Relaxed structures: K2SbO3F

In K2SbO3F, every K atom was replaced by Na or Cs. Each began in the structure of K2SbO3F, and the atoms and the lattice relaxed within its symmetry.

K2SbO3F (I4mm), relaxed in r2SCAN (our DFT code):
{"group": "I4mm", "cell": {"a": 3.933, "c": 13.572}, "sites": [["F", "2a", 0, 0, 0.198], ["K", "2a", 0, 0, 0.6879], ["K", "2a", 0, 0, 0.9983], ["O", "2a", 0, 0, 0.4911], ["O", "4b", 0, 0.5, 0.3323], ["Sb", "2a", 0, 0, 0.3516]]}

K2SbO3F (I4mm), relaxed in AM05 (VASP):
{"group": "I4mm", "cell": {"a": 3.962, "c": 13.663}, "sites": [["F", "2a", 0, 0, 0.199], ["K", "2a", 0, 0, 0.6894], ["K", "2a", 0, 0, 0.9963], ["O", "2a", 0, 0, 0.4912], ["O", "4b", 0, 0.5, 0.3319], ["Sb", "2a", 0, 0, 0.3516]]}

K2SbO3F (I4mm), relaxed in PBEsol+D3 (SIESTA):
{"group": "I4mm", "cell": {"a": 3.986, "c": 13.355}, "sites": [["F", "2a", 0, 0, 0.1941], ["K", "2a", 0, 0, 0.6914], ["K", "2a", 0, 0, 0.9963], ["O", "2a", 0, 0, 0.4972], ["O", "4b", 0, 0.5, 0.3296], ["Sb", "2a", 0, 0, 0.3533]]}

Na2SbO3F (I4mm), unstable to distortion according to a learned potential, relaxed in PBEsol (our DFT code):
{"group": "I4mm", "cell": {"a": 3.887, "c": 12.189}, "sites": [["F", "2a", 0, 0, 0.1827], ["Na", "2a", 0, 0, 0.0019], ["Na", "2a", 0, 0, 0.6938], ["O", "2a", 0, 0, 0.5071], ["O", "4b", 0, 0.5, 0.327], ["Sb", "2a", 0, 0, 0.3519]]}

Na2SbO3F (I4mm), unstable to distortion according to a learned potential, relaxed in AM05 (VASP):
{"group": "I4mm", "cell": {"a": 3.897, "c": 12.268}, "sites": [["F", "2a", 0, 0, 0.1839], ["Na", "2a", 0, 0, 0.002], ["Na", "2a", 0, 0, 0.6936], ["O", "2a", 0, 0, 0.5063], ["O", "4b", 0, 0.5, 0.327], ["Sb", "2a", 0, 0, 0.3515]]}

Na2SbO3F (I4mm), unstable to distortion according to a learned potential, relaxed in PBEsol+D3 (SIESTA):
{"group": "I4mm", "cell": {"a": 3.919, "c": 12.283}, "sites": [["F", "2a", 0, 0, 0.182], ["Na", "2a", 0, 0, 0.0042], ["Na", "2a", 0, 0, 0.6966], ["O", "2a", 0, 0, 0.5098], ["O", "4b", 0, 0.5, 0.3225], ["Sb", "2a", 0, 0, 0.3539]]}

Cs2SbO3F (I4mm), relaxed in PBEsol (our DFT code):
{"group": "I4mm", "cell": {"a": 4.041, "c": 15.621}, "sites": [["Cs", "2a", 0, 0, 0.0011], ["Cs", "2a", 0, 0, 0.6895], ["F", "2a", 0, 0, 0.2162], ["O", "2a", 0, 0, 0.4705], ["O", "4b", 0, 0.5, 0.3323], ["Sb", "2a", 0, 0, 0.3495]]}

Cs2SbO3F (I4mm), relaxed in AM05 (VASP):
{"group": "I4mm", "cell": {"a": 4.045, "c": 16.539}, "sites": [["Cs", "2a", 0, 0, 0.697], ["Cs", "2a", 0, 0, 0.9957], ["F", "2a", 0, 0, 0.2228], ["O", "2a", 0, 0, 0.4633], ["O", "4b", 0, 0.5, 0.332], ["Sb", "2a", 0, 0, 0.3486]]}

Cs2SbO3F (I4mm), relaxed in PBEsol+D3 (SIESTA):
{"group": "I4mm", "cell": {"a": 4.089, "c": 14.927}, "sites": [["Cs", "2a", 0, 0, 0.0016], ["Cs", "2a", 0, 0, 0.6864], ["F", "2a", 0, 0, 0.2098], ["O", "2a", 0, 0, 0.4799], ["O", "4b", 0, 0.5, 0.3312], ["Sb", "2a", 0, 0, 0.3513]]}
